Relaxed structures from a DFT study of interstitial H in amorphous In-Sn-Zn oxide (In:Sn:Zn = 3:1:2)

They can include metastable forms and reference structures, such as a clean host or a free molecule. Learned potentials proposed many of the starting structures, and made any amorphous part.

A periodic cell (HIn30O85Sn10Zn20, charge +1), relaxed in r2SCAN:
146
Lattice="12.2497 0 0 0 12.2497 0 0 0 12.2497" pbc="T T T"
In 2.164 6.209 0.064
O 2.334 8.378 0.124
O 5.356 8.551 0.244
O 9.491 5.891 0.276
In 11.462 6.584 0.292
O 9.9 11.238 0.363
In 5.264 6.298 0.619
O 5.459 4.085 0.746
In 7.478 12.205 0.686
O 8.879 1.534 0.806
In 9.608 3.582 0.771
O 8.191 8.581 0.947
Sn 10.032 9.373 1.065
O 5.518 11.407 1.345
O 2.503 11.477 1.284
O 4.218 1.539 1.441
O 1.461 2.472 1.486
In 3.513 3.448 1.486
O 0.593 5.507 1.51
O 3.51 5.878 1.638
In 10.638 0.803 1.674
Zn 8.355 6.555 1.753
In 2.086 9.493 1.806
O 11.264 7.999 1.868
Zn 5.466 9.567 1.896
O 11.012 2.851 2.265
Zn 6.661 4.127 2.307
O 6.473 6.24 2.299
O 12.185 11.811 2.28
O 8.552 4.39 2.392
In 1.638 0.71 2.732
Sn 0.483 3.877 2.72
O 3.815 9.113 2.864
O 7.457 12.138 2.909
In 5.282 0.551 3.03
O 9.82 9.869 3.145
O 5.925 2.628 3.355
O 2.661 4.028 3.389
Zn 10.589 7.9 3.628
O 6.442 9.116 3.65
O 0.856 9.549 3.567
In 3.231 6.04 3.671
O 8.87 6.871 3.712
Zn 7.965 10.354 3.781
O 10.239 0.579 3.943
O 3.322 1.005 3.957
H 1.309 10.287 4.044
O 0.781 2.281 4.057
In 11.366 11.057 4.109
In 6.729 7.054 4.224
O 1.395 6.62 4.272
O 11.464 4.514 4.366
In 9.24 4.801 4.36
Zn 8.368 0.679 4.477
O 4.617 7.174 4.741
Sn 4.644 9.281 4.733
O 5.041 11.363 4.724
In 11.102 2.296 4.86
O 6.894 4.956 4.851
O 0.958 11.861 4.887
Zn 1.679 8.303 4.987
O 9.083 2.809 5.193
Sn 6.153 3.103 5.233
In 2.561 2.569 5.255
Zn 3.094 11.819 5.311
O 11.094 7.628 5.406
O 2.826 9.826 5.424
Zn 0.326 5.673 5.615
O 8.166 11.077 5.607
O 6.875 1.243 5.752
O 4.401 3.225 6.139
O 1.949 4.363 6.159
Zn 9.246 7.525 6.178
O 7.285 7.677 6.309
O 9.179 5.559 6.393
O 11.372 10.767 6.397
In 6.189 11.539 6.522
O 2.482 0.866 6.718
O 12.098 1.936 6.729
O 5.038 9.543 6.769
O 1.541 8.014 6.932
In 11.838 8.792 6.931
Sn 0.656 12.187 6.896
Zn 3.618 5.019 6.97
In 7.094 5.628 6.989
O 6.818 3.518 7.137
In 8.407 2.147 7.159
O 9.8 0.666 7.392
Zn 3.089 9.35 7.446
In 9.294 10.887 7.474
O 12.171 5.607 7.591
O 5.092 5.995 7.609
O 9.777 8.723 7.667
Zn 1.124 3.949 7.861
Zn 10.299 5.156 7.874
Zn 6.487 8.783 7.855
O 5.047 0.273 8.149
O 1.958 10.93 8.081
O 7.253 10.666 8.199
In 5.419 2.449 8.338
O 9.747 3.318 8.438
Sn 11.13 1.831 8.566
O 2.52 5.222 8.701
O 3.387 2.44 8.839
In 1.335 6.919 8.84
O 0.038 0.225 8.862
In 3.022 0.358 8.993
O 7.292 1.514 8.969
O 7.513 5.641 9.012
O 12.138 8.508 9.012
O 2.667 8.585 9.316
O 0.283 3.146 9.436
In 5.561 6.191 9.637
Zn 1.193 9.918 9.617
O 10.016 10.533 9.559
O 10.296 6.101 9.686
O 5.786 8.411 9.729
Sn 10.266 8.509 9.702
In 6.369 11.859 9.779
O 5.443 3.924 9.979
Zn 8.57 2.389 10.129
In 3.384 4.039 10.145
O 10.059 1.2 10.19
Zn 11.687 4.787 10.213
O 8.463 7.936 10.198
O 4.264 11.063 10.522
Sn 8.543 5.8 10.688
Sn 10.937 11.775 10.815
O 0.624 6.28 10.876
In 3.929 8.903 10.909
O 2.411 0.941 11.044
O 3.988 6.344 11.069
O 0.311 10.617 11.11
O 8.189 3.824 11.321
O 7.298 10.724 11.33
Sn 7.097 8.716 11.416
O 6.149 1.049 11.496
O 6.845 6.526 11.533
Zn 6.253 3.03 11.57
O 10.787 8.45 11.642
In 0.793 2.562 11.662
O 11.348 3.858 11.852
O 2.409 4.019 11.899
O 11.93 0.828 12.089
Zn 1.292 11.902 12.102
In 4.179 0.138 12.198

A periodic cell (HIn30O85Sn10Zn20, charge +1), relaxed in HSE06:
146
Lattice="12.2497 0 0 0 12.2497 0 0 0 12.2497" pbc="T T T"
In 2.164 6.218 0.059
O 2.365 8.378 0.131
O 9.495 5.885 0.28
In 11.454 6.59 0.294
O 5.374 8.529 0.251
O 9.949 11.219 0.378
In 5.272 6.286 0.629
In 7.475 12.211 0.704
O 8.903 1.512 0.795
In 9.608 3.579 0.781
O 5.447 4.081 0.793
O 8.195 8.578 0.953
Sn 10.024 9.361 1.074
O 2.49 11.493 1.227
O 4.191 1.539 1.432
O 5.523 11.425 1.36
O 1.451 2.484 1.453
In 3.49 3.447 1.455
O 0.583 5.5 1.491
O 3.505 5.902 1.627
In 10.659 0.806 1.668
Zn 8.357 6.537 1.77
In 2.128 9.523 1.787
O 11.207 7.968 1.874
Zn 5.491 9.572 1.891
O 11.02 2.847 2.24
Zn 6.661 4.123 2.349
O 6.47 6.229 2.313
O 12.193 11.84 2.304
O 8.562 4.379 2.403
In 1.65 0.728 2.667
Sn 0.476 3.877 2.7
O 3.837 9.18 2.86
O 7.461 12.127 2.908
In 5.268 0.551 3.026
O 9.832 9.879 3.148
O 2.615 4.044 3.336
O 5.984 2.574 3.37
O 0.879 9.547 3.522
Zn 10.546 7.908 3.644
In 3.215 6.037 3.653
O 8.844 6.851 3.735
O 6.447 9.107 3.671
Zn 7.967 10.359 3.799
O 10.236 0.584 3.938
O 3.294 0.993 3.927
O 0.771 2.273 4.019
H 1.308 10.287 4.009
In 11.368 11.074 4.104
In 6.712 7.038 4.238
O 11.454 4.499 4.346
O 1.41 6.617 4.3
In 9.225 4.793 4.378
Zn 8.359 0.683 4.477
O 4.601 7.187 4.7
Sn 4.654 9.297 4.724
O 5.042 11.384 4.736
In 11.1 2.297 4.836
O 6.896 4.927 4.868
O 0.955 11.824 4.901
Zn 1.666 8.317 4.985
In 2.533 2.575 5.211
O 9.09 2.806 5.211
Sn 6.143 3.084 5.242
Zn 3.073 11.816 5.286
O 11.052 7.652 5.421
O 2.842 9.818 5.41
Zn 0.338 5.636 5.614
O 8.149 11.08 5.628
O 6.878 1.245 5.781
O 4.353 3.334 5.955
O 1.903 4.325 6.166
Zn 9.22 7.511 6.211
O 7.257 7.638 6.325
O 9.155 5.543 6.41
O 11.354 10.766 6.397
In 6.182 11.55 6.537
O 2.458 0.892 6.694
O 12.053 1.893 6.695
O 5.045 9.557 6.753
O 1.502 8.061 6.937
In 11.797 8.797 6.937
Sn 0.641 12.181 6.873
Zn 3.618 4.954 6.981
In 7.077 5.598 7.008
In 8.404 2.148 7.168
O 6.771 3.485 7.157
O 9.769 0.655 7.429
Zn 3.082 9.367 7.434
In 9.276 10.89 7.487
O 12.156 5.624 7.599
O 5.091 5.943 7.652
O 9.75 8.735 7.695
Zn 1.107 3.977 7.88
Zn 10.287 5.149 7.886
Zn 6.475 8.786 7.852
O 1.988 10.967 8.057
O 5.05 0.293 8.198
O 7.235 10.674 8.21
O 9.756 3.292 8.434
Sn 11.133 1.808 8.548
In 5.504 2.443 8.48
O 2.495 5.253 8.7
O 0.073 0.238 8.819
O 3.447 2.537 8.767
In 1.323 6.947 8.83
In 2.995 0.47 8.886
O 7.33 1.493 9.008
O 7.519 5.63 9.029
O 12.115 8.512 9.01
O 2.671 8.592 9.319
O 0.27 3.133 9.43
Zn 1.197 9.938 9.563
O 10.018 10.541 9.576
O 10.284 6.085 9.7
In 5.585 6.197 9.656
O 5.803 8.396 9.743
Sn 10.259 8.53 9.72
In 6.355 11.813 9.814
O 5.449 3.924 10.053
In 3.394 4.093 10.129
O 10.113 1.186 10.196
Zn 8.622 2.37 10.155
Zn 11.69 4.794 10.219
O 8.477 7.927 10.236
O 4.355 11.003 10.597
Sn 8.546 5.792 10.702
Sn 10.939 11.76 10.847
O 0.621 6.292 10.888
In 3.941 8.9 10.912
O 2.481 0.941 10.953
O 3.999 6.315 11.073
O 0.322 10.629 11.066
O 8.203 3.814 11.334
Sn 7.102 8.708 11.432
O 7.327 10.711 11.362
O 6.165 1.045 11.514
O 6.852 6.513 11.545
In 0.768 2.583 11.65
Zn 6.271 3.034 11.629
O 10.791 8.46 11.651
O 11.329 3.846 11.841
O 2.404 4.014 11.867
Zn 1.348 11.923 11.988
O 11.969 0.822 12.081
In 4.203 0.138 12.188

A periodic cell (HIn30O85Sn10Zn20, charge +1), relaxed in r2SCAN:
146
Lattice="12.2497 0 0 0 12.2497 0 0 0 12.2497" pbc="T T T"
O 2.236 8.463 0.134
In 11.257 6.431 0.155
O 9.191 5.924 0.303
O 5.323 8.62 0.286
O 9.997 11.22 0.334
O 8.913 1.522 0.704
In 5.219 6.386 0.658
In 7.509 12.222 0.685
In 9.364 3.646 0.763
O 5.418 4.133 0.756
O 8.076 8.648 0.92
O 2.516 11.545 1.033
Sn 9.955 9.314 1.068
In 3.447 3.576 1.359
O 0.518 5.52 1.396
O 5.542 11.478 1.361
O 4.024 1.571 1.485
O 1.44 2.644 1.473
In 10.684 0.827 1.625
O 3.431 5.954 1.603
O 11.102 2.946 1.797
O 10.75 7.625 1.849
In 1.944 9.674 1.773
Zn 8.406 6.757 1.925
Zn 5.43 9.629 1.913
O 0.117 11.96 2.238
O 6.441 6.29 2.318
In 1.844 0.839 2.434
Zn 6.571 4.234 2.381
O 8.476 4.275 2.513
Sn 0.352 3.98 2.734
O 3.71 9.383 2.868
O 7.435 12.212 2.895
In 5.291 0.625 3.02
O 9.79 10.056 2.966
O 2.627 4.123 3.312
O 5.853 2.659 3.375
Zn 11.721 7.573 3.438
O 0.546 9.4 3.356
In 3.116 6.131 3.644
O 6.384 9.192 3.668
Zn 7.996 10.383 3.718
O 10.238 0.565 3.759
O 3.238 1.054 3.943
O 8.683 6.856 3.909
In 11.469 11.005 3.911
O 0.647 2.44 4.03
O 11.426 4.87 4.133
O 1.283 6.889 4.093
In 6.595 7.075 4.277
Zn 8.414 0.764 4.39
In 9.272 4.779 4.382
O 4.469 7.307 4.691
Sn 4.574 9.408 4.708
O 5.059 11.483 4.75
O 6.703 4.961 4.908
Zn 1.616 8.617 4.881
In 2.484 2.775 5.038
O 0.361 0.053 5.141
In 11.228 1.839 5.156
O 9.289 2.769 5.221
Sn 6.07 3.099 5.269
O 11.134 7.495 5.285
Zn 3.158 11.947 5.291
O 2.734 10.067 5.439
Zn 0.271 5.814 5.527
O 8.266 11.103 5.553
O 6.947 1.275 5.731
O 1.963 4.658 5.927
Zn 9.189 7.505 5.85
O 4.286 3.198 6.121
O 7.211 7.676 6.342
O 9.092 5.535 6.392
O 2.31 0.963 6.543
In 6.323 11.52 6.477
O 11.49 10.491 6.588
O 5.003 9.572 6.732
O 1.621 7.948 6.828
O 12.166 2.544 6.939
Zn 3.583 5.033 6.946
In 11.801 8.47 6.946
In 7.029 5.648 7.022
Sn 0.651 11.902 7.048
In 8.491 2.171 7.131
O 10.064 0.731 7.185
O 6.784 3.485 7.157
H 2.77 1.479 7.319
Zn 3.106 9.247 7.416
In 9.435 10.83 7.388
Zn 0.972 4.035 7.572
O 12.095 5.705 7.611
O 5.003 6.029 7.626
O 9.738 8.578 7.602
Zn 10.197 5.184 7.853
Zn 6.453 8.757 7.867
O 5.178 0.174 8.147
O 7.379 10.64 8.138
O 2.057 10.88 8.131
In 5.443 2.38 8.362
O 3.329 2.045 8.475
O 9.742 3.334 8.527
Sn 11.232 1.922 8.622
O 2.433 4.957 8.655
O 0.124 0.296 8.85
In 1.438 6.828 8.813
O 7.38 1.496 8.925
O 12.14 8.399 9.02
O 7.306 5.476 9.068
In 3.277 0.003 9.178
O 2.659 8.526 9.281
O 10.093 10.492 9.491
O 10.158 6.158 9.65
O 0.35 3.159 9.668
In 5.313 5.986 9.68
Sn 10.218 8.437 9.651
O 5.732 8.467 9.71
Zn 1.156 9.739 9.695
In 6.579 11.853 9.732
In 2.837 3.328 10.003
O 5.005 3.72 9.983
Zn 11.696 4.907 9.962
O 10.04 1.124 10.082
Zn 8.614 2.411 10.142
O 8.392 7.936 10.19
O 4.29 10.983 10.569
Sn 8.391 5.811 10.679
O 0.579 6.31 10.786
Sn 10.937 11.746 10.811
O 2.728 1.109 10.944
In 3.884 8.834 10.939
O 3.909 6.574 11.107
O 0.413 10.753 11.059
O 8.01 3.797 11.29
O 7.346 10.744 11.328
O 6.665 6.536 11.447
Sn 7.009 8.726 11.372
O 6.157 1.061 11.462
Zn 6.106 3.063 11.531
O 10.767 8.441 11.624
O 10.986 4.254 11.677
O 2.291 4.095 11.803
Zn 1.385 12.21 11.834
O 11.95 0.957 11.983
In 0.33 2.97 11.962
In 4.276 0.162 12.204
In 2.092 6.283 12.243

A periodic cell (HIn30O85Sn10Zn20, charge +1), relaxed in HSE06:
146
Lattice="12.2497 0 0 0 12.2497 0 0 0 12.2497" pbc="T T T"
O 2.259 8.451 0.14
In 11.261 6.433 0.163
O 9.2 5.923 0.303
O 5.332 8.616 0.284
O 10.032 11.207 0.333
O 8.912 1.517 0.705
In 5.226 6.379 0.656
In 7.489 12.243 0.693
In 9.364 3.651 0.768
O 5.405 4.126 0.779
O 8.085 8.651 0.911
O 2.506 11.535 1.016
Sn 9.956 9.311 1.058
In 3.433 3.582 1.35
O 0.526 5.522 1.389
O 5.531 11.498 1.369
O 3.991 1.569 1.482
O 1.421 2.666 1.469
In 10.69 0.849 1.611
O 3.433 5.96 1.584
O 11.082 2.954 1.81
O 10.768 7.643 1.839
In 1.979 9.664 1.765
Zn 8.392 6.754 1.923
Zn 5.438 9.636 1.909
O 0.13 12.023 2.231
O 6.43 6.288 2.322
In 1.877 0.852 2.38
Zn 6.563 4.228 2.408
O 8.472 4.266 2.514
Sn 0.33 3.986 2.72
O 3.724 9.412 2.873
O 9.807 10.06 2.95
O 7.426 12.21 2.889
In 5.279 0.623 3.024
O 2.63 4.142 3.296
O 0.566 9.427 3.331
O 5.857 2.632 3.395
Zn 11.721 7.578 3.442
In 3.109 6.147 3.612
O 10.239 0.57 3.743
O 6.387 9.188 3.677
Zn 8.009 10.385 3.721
In 11.487 11.032 3.847
O 3.212 1.047 3.932
O 8.667 6.834 3.911
O 0.627 2.479 4.038
O 11.42 4.916 4.095
O 1.298 6.909 4.09
In 6.587 7.061 4.283
Zn 8.413 0.762 4.383
In 9.281 4.77 4.374
O 4.463 7.317 4.657
Sn 4.589 9.414 4.705
O 5.064 11.495 4.758
O 6.672 4.942 4.92
Zn 1.608 8.636 4.881
In 2.473 2.789 5.002
In 11.231 1.824 5.149
O 0.319 0.031 5.167
O 9.308 2.769 5.226
Sn 6.052 3.085 5.282
O 11.136 7.514 5.294
Zn 3.159 11.95 5.289
O 2.756 10.061 5.437
Zn 0.283 5.822 5.518
O 8.268 11.103 5.561
O 6.954 1.281 5.742
O 1.941 4.641 5.932
Zn 9.183 7.482 5.855
O 4.261 3.196 6.079
O 7.2 7.645 6.343
O 9.075 5.513 6.386
O 2.298 0.966 6.539
In 6.336 11.522 6.477
O 5.016 9.575 6.719
O 11.505 10.491 6.691
O 1.595 7.96 6.833
O 12.134 2.529 6.937
Zn 3.576 4.988 6.96
In 7.017 5.629 7.026
In 11.784 8.47 6.963
In 8.491 2.175 7.125
Sn 0.653 11.905 7.065
O 10.031 0.725 7.213
O 6.763 3.465 7.166
H 2.771 1.464 7.295
Zn 3.098 9.248 7.41
In 9.444 10.836 7.402
Zn 0.946 4.027 7.569
O 12.085 5.701 7.62
O 5.001 5.991 7.642
O 9.73 8.576 7.62
Zn 10.181 5.186 7.855
Zn 6.458 8.762 7.862
O 7.392 10.649 8.136
O 2.076 10.901 8.13
O 5.212 0.162 8.175
In 5.475 2.366 8.411
O 3.373 2.037 8.478
O 9.737 3.323 8.524
Sn 11.22 1.913 8.618
O 2.416 4.951 8.659
O 0.126 0.312 8.841
In 1.427 6.822 8.808
O 7.394 1.499 8.943
O 12.125 8.379 9.028
O 7.311 5.494 9.073
In 3.309 -0.001 9.179
O 2.655 8.51 9.28
O 10.081 10.489 9.514
O 0.328 3.157 9.658
In 5.324 5.982 9.684
O 10.143 6.15 9.658
Sn 10.213 8.442 9.661
O 5.743 8.474 9.72
Zn 1.15 9.731 9.671
In 6.624 11.858 9.733
In 2.856 3.327 9.987
O 5.015 3.72 9.996
Zn 11.689 4.91 9.976
O 10.056 1.12 10.091
Zn 8.641 2.427 10.139
O 8.399 7.939 10.217
O 4.252 10.966 10.589
Sn 8.39 5.82 10.688
O 0.585 6.308 10.791
Sn 10.937 11.743 10.817
O 2.746 1.101 10.931
In 3.889 8.822 10.933
O 0.406 10.759 11.027
O 3.924 6.568 11.105
O 8.022 3.806 11.296
O 7.332 10.752 11.344
Sn 7.007 8.73 11.376
O 6.151 1.06 11.471
Zn 6.114 3.072 11.549
O 6.667 6.534 11.451
O 10.764 8.431 11.624
O 11.001 4.253 11.7
O 2.297 4.077 11.785
Zn 1.389 12.203 11.799
In 0.338 2.967 11.938
O 11.959 0.964 11.975
In 4.273 0.156 12.2
In 2.1 6.277 12.227

A periodic cell (HIn30O85Sn10Zn20, charge -1), relaxed in r2SCAN:
146
Lattice="12.2497 0 0 0 12.2497 0 0 0 12.2497" pbc="T T T"
O 9.507 5.868 0.236
In 11.425 6.779 0.218
O 5.323 8.544 0.187
O 9.82 11.243 0.353
In 5.287 6.293 0.636
In 7.437 12.206 0.676
O 8.839 1.545 0.832
In 9.614 3.586 0.795
O 5.463 4.096 0.793
O 8.032 8.659 0.958
Sn 9.861 9.381 1.183
O 2.473 11.415 1.341
O 5.471 11.397 1.339
O 0.827 7.277 1.427
O 4.213 1.571 1.45
In 3.493 3.49 1.534
O 1.462 2.411 1.571
O 3.461 5.934 1.598
In 10.543 0.709 1.736
In 1.897 9.349 1.771
Zn 5.32 9.544 1.849
Zn 8.573 6.612 1.947
O 10.473 7.613 1.989
H 0.599 5.254 2.114
O 12.182 11.799 2.244
O 10.912 2.739 2.334
O 6.533 6.26 2.278
Zn 6.683 4.18 2.364
O 8.599 4.445 2.423
In 1.637 0.632 2.796
Sn 0.352 3.712 2.778
O 3.686 9.053 2.85
O 7.41 12.174 2.905
In 5.273 0.574 3.03
O 9.731 10.136 3.047
O 5.97 2.625 3.376
Zn 11.83 7.552 3.363
O 0.542 9.312 3.443
O 2.939 4.02 3.517
In 3.145 6.091 3.632
O 6.354 9.123 3.615
Zn 7.899 10.347 3.751
O 10.276 0.501 4.024
O 3.323 1.031 3.984
O 8.697 6.837 3.983
O 0.774 2.278 4.129
In 11.479 10.93 4.075
In 6.619 7.041 4.236
O 1.288 6.677 4.267
In 9.203 4.781 4.437
Zn 8.373 0.649 4.484
O 11.375 4.42 4.495
Sn 4.583 9.307 4.697
O 5.003 11.374 4.699
O 4.523 7.197 4.752
O 6.797 4.934 4.877
Zn 1.598 8.482 4.926
O 0.927 11.925 4.916
In 11.058 2.222 4.956
O 9.019 2.755 5.203
In 2.583 2.61 5.265
Sn 6.112 3.086 5.268
O 11.169 7.543 5.278
Zn 3.035 11.845 5.317
O 2.795 9.88 5.432
O 8.112 11.06 5.586
Zn 0.258 5.659 5.66
O 6.842 1.227 5.772
Zn 9.244 7.509 5.843
O 1.928 4.386 6.191
O 4.394 3.176 6.261
O 7.254 7.685 6.329
O 9.177 5.557 6.449
O 11.384 10.723 6.421
In 6.14 11.545 6.511
O 5.011 9.565 6.743
O 2.45 0.894 6.756
O 12.09 1.969 6.798
O 1.511 8.009 6.878
In 11.766 8.696 6.882
Sn 0.63 12.179 6.923
Zn 3.594 5.032 7.003
In 7.111 5.647 6.996
In 8.366 2.13 7.179
O 6.811 3.527 7.162
O 9.784 0.66 7.387
Zn 3.049 9.358 7.414
In 9.285 10.861 7.414
O 12.156 5.595 7.638
O 5.089 5.986 7.617
O 9.74 8.678 7.609
Zn 6.502 8.801 7.794
Zn 1.11 3.93 7.913
Zn 10.272 5.177 7.937
O 5.015 0.326 8.123
O 1.948 10.948 8.113
O 7.235 10.695 8.179
In 5.353 2.495 8.348
O 9.71 3.309 8.466
Sn 11.096 1.831 8.604
O 2.504 5.211 8.728
In 1.323 6.922 8.796
O 0.011 0.234 8.882
In 2.992 0.391 9.017
O 7.251 1.534 8.983
O 3.336 2.473 8.969
O 7.525 5.624 9.025
O 12.11 8.512 9.004
O 2.683 8.579 9.247
O 0.227 3.15 9.512
O 9.985 10.557 9.525
In 5.572 6.201 9.632
Zn 1.188 9.898 9.636
O 10.312 6.083 9.746
O 5.798 8.442 9.684
Sn 10.238 8.555 9.683
In 6.356 11.914 9.755
O 5.433 3.927 10.006
Zn 8.526 2.398 10.137
O 10.005 1.192 10.207
O 8.468 7.937 10.215
In 3.373 4.124 10.262
Zn 11.716 4.794 10.332
O 4.278 11.2 10.452
Sn 8.532 5.793 10.711
O 0.642 6.331 10.848
In 4.009 9.095 10.771
Sn 10.887 11.768 10.845
O 2.344 0.906 11.115
O 4.001 6.239 11.059
O 0.279 10.639 11.096
O 7.245 10.743 11.293
O 8.186 3.811 11.352
Sn 7.077 8.729 11.409
O 6.122 1.066 11.517
O 6.811 6.534 11.488
Zn 6.228 3.034 11.609
In 0.83 2.523 11.722
O 10.714 8.61 11.695
O 2.334 4.07 11.993
O 11.865 0.84 12.113
O 11.491 3.968 12.075
O 2.494 8.711 12.125
In 4.111 0.147 12.238
In 2.222 6.573 12.236
Zn 1.201 11.859 12.225

A periodic cell (HIn30O85Sn10Zn20, charge -1), relaxed in HSE06:
146
Lattice="12.2497 0 0 0 12.2497 0 0 0 12.2497" pbc="T T T"
O 9.535 5.863 0.231
In 11.423 6.827 0.209
O 5.328 8.539 0.177
O 9.832 11.238 0.361
In 5.291 6.281 0.636
In 7.417 12.216 0.675
O 8.845 1.525 0.829
In 9.607 3.571 0.791
O 5.458 4.094 0.807
O 8.023 8.674 0.947
Sn 9.839 9.387 1.189
O 2.454 11.421 1.331
O 5.467 11.408 1.339
O 4.209 1.568 1.447
O 0.818 7.277 1.416
In 3.492 3.483 1.529
O 1.458 2.415 1.575
O 3.455 5.955 1.585
In 10.538 0.697 1.74
In 1.918 9.36 1.782
Zn 5.333 9.546 1.841
Zn 8.581 6.586 1.949
O 10.466 7.636 1.98
H 0.635 5.24 2.153
O 10.891 2.722 2.332
O 6.528 6.255 2.28
O 12.177 11.82 2.266
Zn 6.675 4.173 2.384
O 8.6 4.432 2.417
Sn 0.311 3.692 2.749
In 1.633 0.639 2.781
O 3.699 9.094 2.85
O 7.401 12.177 2.898
In 5.264 0.574 3.027
O 9.736 10.144 3.043
O 5.994 2.599 3.401
Zn 11.831 7.573 3.358
O 0.556 9.322 3.436
O 3.042 4.021 3.522
In 3.148 6.083 3.618
O 6.357 9.118 3.627
Zn 7.898 10.36 3.757
O 10.274 0.502 4.025
O 3.308 1.023 3.969
O 8.684 6.804 3.981
O 0.777 2.303 4.115
In 11.485 10.937 4.074
In 6.614 7.03 4.236
O 1.304 6.676 4.27
In 9.188 4.763 4.441
Zn 8.364 0.662 4.477
O 11.355 4.413 4.475
O 4.522 7.209 4.717
Sn 4.592 9.316 4.691
O 5.005 11.384 4.704
In 11.059 2.219 4.941
O 6.789 4.919 4.889
Zn 1.594 8.481 4.935
O 0.925 11.925 4.918
In 2.594 2.615 5.242
O 9.026 2.746 5.21
Sn 6.106 3.08 5.282
O 11.156 7.581 5.273
Zn 3.026 11.843 5.309
O 2.809 9.87 5.427
Zn 0.271 5.635 5.642
O 8.102 11.071 5.593
O 6.842 1.234 5.793
Zn 9.239 7.486 5.832
O 1.929 4.363 6.193
O 4.395 3.166 6.259
O 7.252 7.66 6.328
O 11.389 10.727 6.418
O 9.169 5.544 6.45
In 6.138 11.552 6.512
O 2.441 0.905 6.743
O 5.018 9.569 6.727
O 12.058 1.943 6.775
O 1.477 8.04 6.895
In 11.738 8.705 6.888
Sn 0.633 12.188 6.909
Zn 3.599 5 7.025
In 7.111 5.636 7.009
In 8.364 2.125 7.18
O 6.809 3.519 7.169
O 9.761 0.654 7.414
Zn 3.043 9.363 7.411
In 9.274 10.874 7.41
O 12.154 5.608 7.618
O 5.096 5.964 7.639
O 9.728 8.713 7.63
Zn 6.499 8.805 7.783
Zn 1.095 3.952 7.918
Zn 10.271 5.169 7.943
O 5.022 0.33 8.135
O 1.967 10.969 8.104
O 7.227 10.705 8.176
In 5.373 2.493 8.37
O 9.715 3.283 8.451
Sn 11.101 1.816 8.591
O 2.487 5.223 8.736
O 0.028 0.24 8.846
In 1.302 6.929 8.796
In 2.999 0.408 8.995
O 7.253 1.535 8.996
O 3.366 2.476 8.976
O 7.526 5.641 9.037
O 12.079 8.504 9.01
O 2.671 8.581 9.257
O 0.216 3.142 9.501
O 9.972 10.592 9.539
In 5.58 6.201 9.644
Zn 1.17 9.911 9.596
O 5.801 8.434 9.691
Sn 10.221 8.612 9.693
O 10.307 6.025 9.759
In 6.356 11.912 9.76
O 5.428 3.933 10.014
Zn 8.558 2.405 10.118
O 10.042 1.2 10.213
O 8.486 7.936 10.239
In 3.374 4.135 10.253
Zn 11.713 4.771 10.378
O 4.292 11.193 10.466
Sn 8.539 5.794 10.719
In 4.009 9.1 10.769
O 0.642 6.329 10.864
Sn 10.876 11.775 10.873
O 2.357 0.894 11.095
O 4.004 6.23 11.064
O 0.263 10.65 11.062
O 8.198 3.811 11.349
O 7.241 10.741 11.296
Sn 7.073 8.727 11.405
O 6.12 1.065 11.521
O 6.821 6.533 11.495
Zn 6.231 3.044 11.612
In 0.84 2.501 11.722
O 10.7 8.639 11.697
O 2.353 4.022 11.979
O 11.878 0.827 12.123
O 11.496 3.909 12.098
O 2.512 8.722 12.142
In 4.115 0.151 12.234
In 2.226 6.603 12.236
Zn 1.217 11.846 12.183
